Relaxed structures from a DFT study of Mo(C6H6)2 adsorbed on Mo(110) precovered with 4.6 O per nm²

They can include metastable forms and reference structures, such as a clean host or a free molecule. Learned potentials proposed many of the starting structures, and made any amorphous part.

A slab (C12H12Mo101O8), relaxed in rev-vdW-DF2 with the first 50 atoms held:
133
Lattice="13.6343 0 0 -4.5448 12.8545 0 0 0 27.5" pbc="T T F"
Mo 0 0 6
Mo 2.727 0 6
Mo 5.454 0 6
Mo 8.181 0 6
Mo 10.907 0 6
Mo -0.909 2.571 6
Mo 1.818 2.571 6
Mo 4.545 2.571 6
Mo 7.272 2.571 6
Mo 9.998 2.571 6
Mo -1.818 5.142 6
Mo 0.909 5.142 6
Mo 3.636 5.142 6
Mo 6.363 5.142 6
Mo 9.089 5.142 6
Mo -2.727 7.713 6
Mo 0 7.713 6
Mo 2.727 7.713 6
Mo 5.454 7.713 6
Mo 8.181 7.713 6
Mo -3.636 10.284 6
Mo -0.909 10.284 6
Mo 1.818 10.284 6
Mo 4.545 10.284 6
Mo 7.272 10.284 6
Mo 0.909 1.286 8.226
Mo 3.636 1.286 8.226
Mo 6.363 1.286 8.226
Mo 9.089 1.286 8.226
Mo 11.816 1.286 8.226
Mo 0 3.856 8.226
Mo 2.727 3.856 8.226
Mo 5.454 3.856 8.226
Mo 8.181 3.856 8.226
Mo 10.907 3.856 8.226
Mo -0.909 6.427 8.226
Mo 1.818 6.427 8.226
Mo 4.545 6.427 8.226
Mo 7.272 6.427 8.226
Mo 9.999 6.427 8.226
Mo -1.818 8.998 8.226
Mo 0.909 8.998 8.226
Mo 3.636 8.998 8.226
Mo 6.363 8.998 8.226
Mo 9.089 8.998 8.226
Mo -2.727 11.569 8.226
Mo 0 11.569 8.226
Mo 2.727 11.569 8.226
Mo 5.454 11.569 8.226
Mo 8.181 11.569 8.226
Mo 8.177 0.002 10.442
Mo -0.9 2.58 10.44
Mo 1.781 2.587 10.429
Mo 7.297 2.555 10.445
Mo 6.346 5.137 10.445
Mo 2.751 7.725 10.436
Mo 5.466 7.71 10.437
Mo 8.184 7.71 10.445
Mo 10.881 7.72 10.429
Mo 4.521 10.301 10.439
Mo 2.733 0.003 10.475
Mo 13.621 0 10.488
Mo 4.53 2.578 10.467
Mo 10.02 2.573 10.476
Mo -1.82 5.15 10.462
Mo 0.92 5.148 10.475
Mo 9.077 5.145 10.476
Mo 3.626 5.154 10.484
Mo -0.006 7.702 10.452
Mo -3.626 10.28 10.452
Mo -0.9 10.253 10.465
Mo 1.796 10.282 10.503
Mo 7.269 10.278 10.453
Mo 0.912 12.846 10.48
Mo 6.351 12.848 10.486
Mo 6.31 9.029 12.546
Mo 11.815 1.311 12.647
Mo 3.557 1.377 12.584
Mo 5.517 3.841 12.585
Mo 10.895 3.776 12.636
Mo 8.114 3.888 12.596
Mo -0.97 6.443 12.566
Mo 4.484 6.412 12.632
Mo 3.708 8.931 12.611
Mo -1.772 9.023 12.636
Mo -2.714 11.593 12.574
Mo 6.35 1.225 12.652
Mo 0.878 1.348 12.671
Mo 8.943 1.3 12.682
Mo -0.023 3.834 12.667
Mo 2.777 3.783 12.689
Mo 10.067 6.435 12.682
Mo 1.741 6.469 12.658
Mo 7.299 6.454 12.654
Mo 0.994 8.967 12.674
Mo 9.092 8.995 12.658
Mo 2.831 11.526 12.667
Mo 5.458 11.622 12.667
Mo 8.211 11.551 12.665
Mo -0.13 11.611 12.82
O 4.888 0.419 13.838
O 9.439 2.925 13.841
O 4.176 4.76 13.835
O 0.393 5.487 13.819
O 2.431 9.93 13.843
O -3.985 12.509 13.822
O 6.836 12.585 13.836
O -0.382 9.915 13.86
C 7.492 8.198 14.544
H 6.594 8.816 14.787
C 8.54 5.925 14.878
C 7.342 6.757 14.898
C 9.981 8.012 14.912
C 8.786 8.846 14.906
C 9.858 6.555 14.999
H 8.458 4.868 15.143
H 6.368 6.332 15.155
H -2.69 8.457 15.18
H 8.836 9.895 15.207
H 10.721 5.958 15.301
Mo 8.557 7.441 16.671
H 6.022 6.913 18.299
H 6.751 9.311 18.253
H 7.731 5.072 18.412
C 8.046 6.115 18.427
C 7.082 7.158 18.38
C 7.494 8.519 18.351
C 8.888 8.847 18.402
H 9.205 9.89 18.36
H 10.187 5.655 18.472
C 9.439 6.45 18.473
C 9.854 7.812 18.509
H -2.718 8.059 18.53

A slab (C12H12Mo101O8), relaxed in rev-vdW-DF2 with the first 50 atoms held:
133
Lattice="13.6343 0 0 -4.5448 12.8545 0 0 0 27.5" pbc="T T F"
Mo 0 0 6
Mo 2.727 0 6
Mo 5.454 0 6
Mo 8.181 0 6
Mo 10.907 0 6
Mo -0.909 2.571 6
Mo 1.818 2.571 6
Mo 4.545 2.571 6
Mo 7.272 2.571 6
Mo 9.998 2.571 6
Mo -1.818 5.142 6
Mo 0.909 5.142 6
Mo 3.636 5.142 6
Mo 6.363 5.142 6
Mo 9.089 5.142 6
Mo -2.727 7.713 6
Mo 0 7.713 6
Mo 2.727 7.713 6
Mo 5.454 7.713 6
Mo 8.181 7.713 6
Mo -3.636 10.284 6
Mo -0.909 10.284 6
Mo 1.818 10.284 6
Mo 4.545 10.284 6
Mo 7.272 10.284 6
Mo 0.909 1.286 8.226
Mo 3.636 1.286 8.226
Mo 6.363 1.286 8.226
Mo 9.089 1.286 8.226
Mo 11.816 1.286 8.226
Mo 0 3.856 8.226
Mo 2.727 3.856 8.226
Mo 5.454 3.856 8.226
Mo 8.181 3.856 8.226
Mo 10.907 3.856 8.226
Mo -0.909 6.427 8.226
Mo 1.818 6.427 8.226
Mo 4.545 6.427 8.226
Mo 7.272 6.427 8.226
Mo 9.999 6.427 8.226
Mo -1.818 8.998 8.226
Mo 0.909 8.998 8.226
Mo 3.636 8.998 8.226
Mo 6.363 8.998 8.226
Mo 9.089 8.998 8.226
Mo -2.727 11.569 8.226
Mo 0 11.569 8.226
Mo 2.727 11.569 8.226
Mo 5.454 11.569 8.226
Mo 8.181 11.569 8.226
Mo 8.177 0.002 10.442
Mo -0.899 2.58 10.44
Mo 1.781 2.587 10.429
Mo 7.297 2.555 10.445
Mo 6.346 5.137 10.445
Mo 2.751 7.725 10.436
Mo 5.466 7.711 10.437
Mo 8.184 7.71 10.444
Mo 10.881 7.72 10.429
Mo 4.521 10.301 10.439
Mo 2.733 0.003 10.475
Mo 13.621 0 10.488
Mo 4.53 2.577 10.467
Mo 10.02 2.573 10.476
Mo -1.82 5.15 10.462
Mo 0.92 5.148 10.475
Mo 9.077 5.145 10.476
Mo 3.626 5.155 10.484
Mo -0.006 7.702 10.452
Mo -3.626 10.28 10.452
Mo -0.901 10.253 10.465
Mo 1.796 10.282 10.503
Mo 7.269 10.278 10.453
Mo 0.912 12.846 10.48
Mo 6.351 12.848 10.487
Mo 6.31 9.029 12.546
Mo 11.815 1.311 12.647
Mo 3.557 1.377 12.584
Mo 5.517 3.841 12.585
Mo 10.895 3.775 12.636
Mo 8.114 3.888 12.596
Mo -0.97 6.443 12.567
Mo 4.484 6.412 12.632
Mo 3.708 8.93 12.611
Mo -1.772 9.023 12.636
Mo -2.714 11.593 12.574
Mo 6.35 1.225 12.652
Mo 0.878 1.348 12.671
Mo 8.943 1.3 12.682
Mo -0.023 3.834 12.667
Mo 2.777 3.783 12.689
Mo 10.067 6.436 12.683
Mo 1.74 6.469 12.658
Mo 7.299 6.454 12.652
Mo 0.994 8.967 12.674
Mo 9.092 8.995 12.657
Mo 2.831 11.526 12.667
Mo 5.458 11.622 12.667
Mo 8.211 11.551 12.665
Mo -0.13 11.611 12.82
O 4.888 0.419 13.838
O 9.439 2.925 13.841
O 4.176 4.76 13.835
O 0.393 5.487 13.819
O 2.431 9.93 13.842
O -3.985 12.509 13.822
O 6.836 12.585 13.836
O -0.382 9.915 13.86
C 7.489 8.197 14.549
H 6.59 8.816 14.79
C 8.54 5.925 14.873
C 7.342 6.756 14.897
C 9.979 8.013 14.908
C 8.783 8.846 14.905
C 9.857 6.557 14.998
H 8.459 4.868 15.141
H 6.369 6.329 15.157
H -2.693 8.46 15.178
H 8.833 9.895 15.208
H 10.721 5.959 15.3
Mo 8.557 7.44 16.671
H 5.984 7.094 18.281
H 6.889 9.429 18.264
H 7.551 5.126 18.383
C 7.943 6.143 18.408
C 7.059 7.258 18.372
C 7.571 8.583 18.36
C 8.985 8.807 18.406
H 9.38 9.823 18.375
H 10.042 5.525 18.477
C 9.356 6.373 18.479
C 9.87 7.698 18.513
H -2.686 7.863 18.536

A slab (C12H12Mo101O8), relaxed in rev-vdW-DF2 with the first 50 atoms held:
133
Lattice="13.6343 0 0 -4.5448 12.8545 0 0 0 27.5" pbc="T T F"
Mo 0 0 6
Mo 2.727 0 6
Mo 5.454 0 6
Mo 8.181 0 6
Mo 10.907 0 6
Mo -0.909 2.571 6
Mo 1.818 2.571 6
Mo 4.545 2.571 6
Mo 7.272 2.571 6
Mo 9.998 2.571 6
Mo -1.818 5.142 6
Mo 0.909 5.142 6
Mo 3.636 5.142 6
Mo 6.363 5.142 6
Mo 9.089 5.142 6
Mo -2.727 7.713 6
Mo 0 7.713 6
Mo 2.727 7.713 6
Mo 5.454 7.713 6
Mo 8.181 7.713 6
Mo -3.636 10.284 6
Mo -0.909 10.284 6
Mo 1.818 10.284 6
Mo 4.545 10.284 6
Mo 7.272 10.284 6
Mo 0.909 1.286 8.226
Mo 3.636 1.286 8.226
Mo 6.363 1.286 8.226
Mo 9.089 1.286 8.226
Mo 11.816 1.286 8.226
Mo 0 3.856 8.226
Mo 2.727 3.856 8.226
Mo 5.454 3.856 8.226
Mo 8.181 3.856 8.226
Mo 10.907 3.856 8.226
Mo -0.909 6.427 8.226
Mo 1.818 6.427 8.226
Mo 4.545 6.427 8.226
Mo 7.272 6.427 8.226
Mo 9.999 6.427 8.226
Mo -1.818 8.998 8.226
Mo 0.909 8.998 8.226
Mo 3.636 8.998 8.226
Mo 6.363 8.998 8.226
Mo 9.089 8.998 8.226
Mo -2.727 11.569 8.226
Mo 0 11.569 8.226
Mo 2.727 11.569 8.226
Mo 5.454 11.569 8.226
Mo 8.181 11.569 8.226
Mo 7.317 2.549 10.433
Mo -0.902 2.575 10.437
Mo 6.364 5.131 10.428
Mo 11.806 5.155 10.446
Mo 5.461 7.714 10.441
Mo 10.876 7.732 10.438
Mo -3.626 10.287 10.429
Mo -0.912 10.261 10.444
Mo 4.528 10.303 10.425
Mo 3.644 12.85 10.44
Mo 9.082 12.848 10.442
Mo 10.902 0.004 10.48
Mo 1.793 2.575 10.467
Mo 4.543 2.582 10.467
Mo 10.03 2.569 10.478
Mo 0.918 5.139 10.499
Mo 3.622 5.149 10.507
Mo 9.084 5.145 10.472
Mo 0.004 7.699 10.464
Mo 2.74 7.717 10.494
Mo 8.182 7.709 10.452
Mo 1.811 10.278 10.49
Mo 7.276 10.277 10.463
Mo -1.823 12.847 10.463
Mo 0.921 12.852 10.482
Mo 6.292 9.006 12.546
Mo 11.907 1.232 12.648
Mo 0.928 1.341 12.649
Mo 3.658 1.312 12.593
Mo 5.57 3.802 12.569
Mo 10.917 3.762 12.631
Mo 8.137 3.871 12.591
Mo 4.579 6.35 12.642
Mo -0.992 6.488 12.582
Mo -1.808 9.036 12.572
Mo 8.255 11.533 12.586
Mo -2.735 11.594 12.566
Mo 6.41 1.207 12.653
Mo 8.979 1.284 12.688
Mo -0.073 3.892 12.667
Mo 7.292 6.44 12.662
Mo 10.064 6.428 12.682
Mo 3.667 8.927 12.693
Mo 9.052 9.009 12.687
Mo 0.828 9.097 12.656
Mo 2.84 11.5 12.683
Mo -0.074 11.602 12.675
Mo 5.445 11.572 12.659
Mo 2.823 3.755 12.832
Mo 1.732 6.48 12.783
O 4.974 0.334 13.838
O 9.473 2.906 13.838
O 0.285 5.572 13.844
O 6.876 12.496 13.81
O 1.303 2.945 13.867
O 4.28 4.687 13.857
O 3.23 7.279 13.851
O 2.275 9.943 13.854
C 7.481 8.162 14.556
H 6.583 8.777 14.804
C 8.539 5.894 14.886
C 7.337 6.721 14.912
C 9.977 7.985 14.886
C 8.773 8.81 14.924
C 9.857 6.526 14.986
H 8.462 4.835 15.148
H 6.369 6.291 15.183
H -2.694 8.435 15.152
H 8.823 9.862 15.214
H 10.724 5.931 15.285
Mo 8.577 7.399 16.675
H 6.065 6.808 18.313
H 6.745 9.222 18.28
H 7.808 5.001 18.405
H 10.254 5.631 18.449
C 8.103 6.05 18.427
C 7.12 7.074 18.393
C 7.504 8.444 18.367
C 8.892 8.798 18.419
H 9.189 9.847 18.387
C 9.491 6.411 18.459
C 9.878 7.782 18.511
H -2.699 8.05 18.526

A slab (C12H12Mo101O8), relaxed in rev-vdW-DF2 with the first 50 atoms held:
133
Lattice="13.6343 0 0 -4.5448 12.8545 0 0 0 27.5" pbc="T T F"
Mo 0 0 6
Mo 2.727 0 6
Mo 5.454 0 6
Mo 8.181 0 6
Mo 10.907 0 6
Mo -0.909 2.571 6
Mo 1.818 2.571 6
Mo 4.545 2.571 6
Mo 7.272 2.571 6
Mo 9.998 2.571 6
Mo -1.818 5.142 6
Mo 0.909 5.142 6
Mo 3.636 5.142 6
Mo 6.363 5.142 6
Mo 9.089 5.142 6
Mo -2.727 7.713 6
Mo 0 7.713 6
Mo 2.727 7.713 6
Mo 5.454 7.713 6
Mo 8.181 7.713 6
Mo -3.636 10.284 6
Mo -0.909 10.284 6
Mo 1.818 10.284 6
Mo 4.545 10.284 6
Mo 7.272 10.284 6
Mo 0.909 1.286 8.226
Mo 3.636 1.286 8.226
Mo 6.363 1.286 8.226
Mo 9.089 1.286 8.226
Mo 11.816 1.286 8.226
Mo 0 3.856 8.226
Mo 2.727 3.856 8.226
Mo 5.454 3.856 8.226
Mo 8.181 3.856 8.226
Mo 10.907 3.856 8.226
Mo -0.909 6.427 8.226
Mo 1.818 6.427 8.226
Mo 4.545 6.427 8.226
Mo 7.272 6.427 8.226
Mo 9.999 6.427 8.226
Mo -1.818 8.998 8.226
Mo 0.909 8.998 8.226
Mo 3.636 8.998 8.226
Mo 6.363 8.998 8.226
Mo 9.089 8.998 8.226
Mo -2.727 11.569 8.226
Mo 0 11.569 8.226
Mo 2.727 11.569 8.226
Mo 5.454 11.569 8.226
Mo 8.181 11.569 8.226
Mo 5.459 0.009 10.433
Mo 4.573 2.565 10.443
Mo 10.01 2.575 10.444
Mo 12.691 2.582 10.426
Mo 3.611 5.147 10.443
Mo 9.115 5.132 10.441
Mo 2.729 7.706 10.431
Mo 8.166 7.71 10.448
Mo -3.624 10.26 10.447
Mo 1.798 10.298 10.436
Mo 4.536 10.294 10.443
Mo 0.001 0 10.474
Mo 2.744 -0.001 10.462
Mo 10.906 0.003 10.493
Mo 1.798 2.574 10.466
Mo 7.297 2.578 10.478
Mo -1.808 5.149 10.475
Mo 6.36 5.143 10.469
Mo 0.893 5.153 10.481
Mo -0.003 7.736 10.471
Mo 5.439 7.718 10.459
Mo 10.898 7.72 10.477
Mo -0.928 10.29 10.487
Mo 7.274 10.285 10.453
Mo 3.626 12.853 10.484
Mo 3.543 9.057 12.542
Mo 3.625 1.226 12.642
Mo 9.089 1.324 12.636
Mo 0.831 1.355 12.576
Mo 2.8 3.861 12.583
Mo 5.37 3.899 12.594
Mo -0.988 6.448 12.633
Mo 7.313 6.382 12.573
Mo 9.933 6.413 12.582
Mo 0.984 8.927 12.592
Mo 6.268 8.986 12.615
Mo 9.072 8.961 12.632
Mo 0.111 11.54 12.639
Mo 8.218 11.507 12.642
Mo 6.226 1.307 12.674
Mo 11.793 1.314 12.674
Mo 0.046 3.791 12.685
Mo 8.151 3.821 12.657
Mo 10.9 3.826 12.665
Mo 1.803 6.411 12.666
Mo 4.545 6.449 12.656
Mo 5.487 11.529 12.691
Mo -2.817 11.587 12.714
Mo 2.746 11.638 12.659
Mo -1.813 9.065 12.804
O 2.177 0.474 13.827
O 6.715 2.913 13.824
O 1.424 4.756 13.834
O 11.309 5.485 13.835
O 5.985 7.347 13.815
O -0.179 9.969 13.849
O 6.911 12.515 13.839
O 4.11 12.599 13.83
C 8.508 10.245 14.836
C 9.627 11.198 14.923
C 10.121 8.312 14.988
C 8.761 8.81 14.964
C -2.639 10.678 15.037
H 7.927 8.125 15.126
C -2.4 9.232 15.132
H 7.498 10.595 15.055
H 10.288 7.247 15.172
H -4.2 12.235 15.199
H -1.832 11.357 15.311
H -1.425 8.862 15.453
Mo 9.756 9.79 16.743
H 7.125 9.801 18.302
H 8.358 11.993 18.343
C 8.21 9.815 18.406
C 8.91 11.057 18.443
H 8.403 7.642 18.485
C 8.934 8.594 18.519
C -3.311 11.079 18.544
H -2.778 12.03 18.53
H 10.902 7.676 18.635
C 10.347 8.614 18.608
C -2.583 9.855 18.593
H -1.494 9.868 18.636

A slab (C12H12Mo101O8, net moment 0.4 μB), relaxed in rev-vdW-DF2 with the first 50 atoms held:
133
Lattice="13.6343 0 0 -4.5448 12.8545 0 0 0 27.5" pbc="T T F"
Mo 0 0 6
Mo 2.727 0 6
Mo 5.454 0 6
Mo 8.181 0 6
Mo 10.907 0 6
Mo -0.909 2.571 6
Mo 1.818 2.571 6
Mo 4.545 2.571 6
Mo 7.272 2.571 6
Mo 9.998 2.571 6
Mo -1.818 5.142 6
Mo 0.909 5.142 6
Mo 3.636 5.142 6
Mo 6.363 5.142 6
Mo 9.089 5.142 6
Mo -2.727 7.713 6
Mo 0 7.713 6
Mo 2.727 7.713 6
Mo 5.454 7.713 6
Mo 8.181 7.713 6
Mo -3.636 10.284 6
Mo -0.909 10.284 6
Mo 1.818 10.284 6
Mo 4.545 10.284 6
Mo 7.272 10.284 6
Mo 0.909 1.286 8.226
Mo 3.636 1.286 8.226
Mo 6.363 1.286 8.226
Mo 9.089 1.286 8.226
Mo 11.816 1.286 8.226
Mo 0 3.856 8.226
Mo 2.727 3.856 8.226
Mo 5.454 3.856 8.226
Mo 8.181 3.856 8.226
Mo 10.907 3.856 8.226
Mo -0.909 6.427 8.226
Mo 1.818 6.427 8.226
Mo 4.545 6.427 8.226
Mo 7.272 6.427 8.226
Mo 9.999 6.427 8.226
Mo -1.818 8.998 8.226
Mo 0.909 8.998 8.226
Mo 3.636 8.998 8.226
Mo 6.363 8.998 8.226
Mo 9.089 8.998 8.226
Mo -2.727 11.569 8.226
Mo 0 11.569 8.226
Mo 2.727 11.569 8.226
Mo 5.454 11.569 8.226
Mo 8.181 11.569 8.226
Mo 5.457 0.004 10.438
Mo 4.567 2.564 10.448
Mo 10.007 2.583 10.445
Mo 12.694 2.578 10.43
Mo 3.613 5.149 10.439
Mo 9.11 5.136 10.45
Mo 2.725 7.716 10.444
Mo 10.906 7.705 10.448
Mo 7.265 10.294 10.45
Mo 10.002 10.255 10.43
Mo 8.17 0.001 10.488
Mo 10.888 0.013 10.488
Mo 1.8 2.574 10.467
Mo 7.296 2.579 10.479
Mo -1.806 5.146 10.478
Mo 6.361 5.144 10.473
Mo 0.9 5.151 10.482
Mo 0.012 7.726 10.461
Mo 5.447 7.719 10.467
Mo 8.165 7.716 10.453
Mo -0.926 10.281 10.476
Mo 1.795 10.299 10.45
Mo 4.538 10.29 10.461
Mo 9.084 12.848 10.471
Mo -1.807 12.851 10.477
Mo 3.543 9.052 12.542
Mo 9.095 1.312 12.641
Mo 0.844 1.356 12.589
Mo 2.793 3.863 12.591
Mo 5.367 3.909 12.594
Mo 7.331 6.409 12.602
Mo -0.986 6.452 12.629
Mo 9.929 6.468 12.595
Mo 0.944 8.936 12.619
Mo 9.136 9.013 12.575
Mo 8.238 11.508 12.594
Mo 3.627 1.234 12.654
Mo 6.228 1.311 12.674
Mo 11.797 1.309 12.665
Mo 0.052 3.787 12.68
Mo 8.149 3.828 12.66
Mo 10.894 3.842 12.659
Mo 1.795 6.427 12.664
Mo 4.557 6.455 12.655
Mo 6.335 9.001 12.657
Mo -1.821 9.058 12.652
Mo 0.113 11.549 12.661
Mo 5.509 11.515 12.698
Mo -2.81 11.626 12.677
Mo 2.727 11.628 12.675
O 2.182 0.377 13.833
O 6.69 2.925 13.828
O 1.416 4.774 13.835
O 11.29 5.525 13.814
O 5.963 7.363 13.821
O -0.398 9.966 13.826
O 6.965 12.479 13.827
O 4.119 12.57 13.831
H 10.272 0.294 16.015
H 7.972 1.306 16.061
C 10.153 1.375 16.084
H 12.3 1.773 16.127
C 8.851 1.951 16.099
C 11.302 2.215 16.134
C 8.695 3.365 16.171
C 11.147 3.629 16.203
H 7.695 3.8 16.186
C 9.845 4.203 16.22
H 12.024 4.276 16.242
H 9.731 5.287 16.264
Mo 9.983 2.699 17.93
H 10.382 0.126 19.533
H 8.027 1 19.557
C 10.2 1.197 19.623
C 8.865 1.692 19.636
H 12.318 1.725 19.653
C 11.296 2.103 19.69
C 8.627 3.093 19.714
H 7.605 3.473 19.694
C 11.057 3.504 19.768
C 9.723 3.999 19.779
H 11.897 4.2 19.791
H 9.54 5.074 19.809
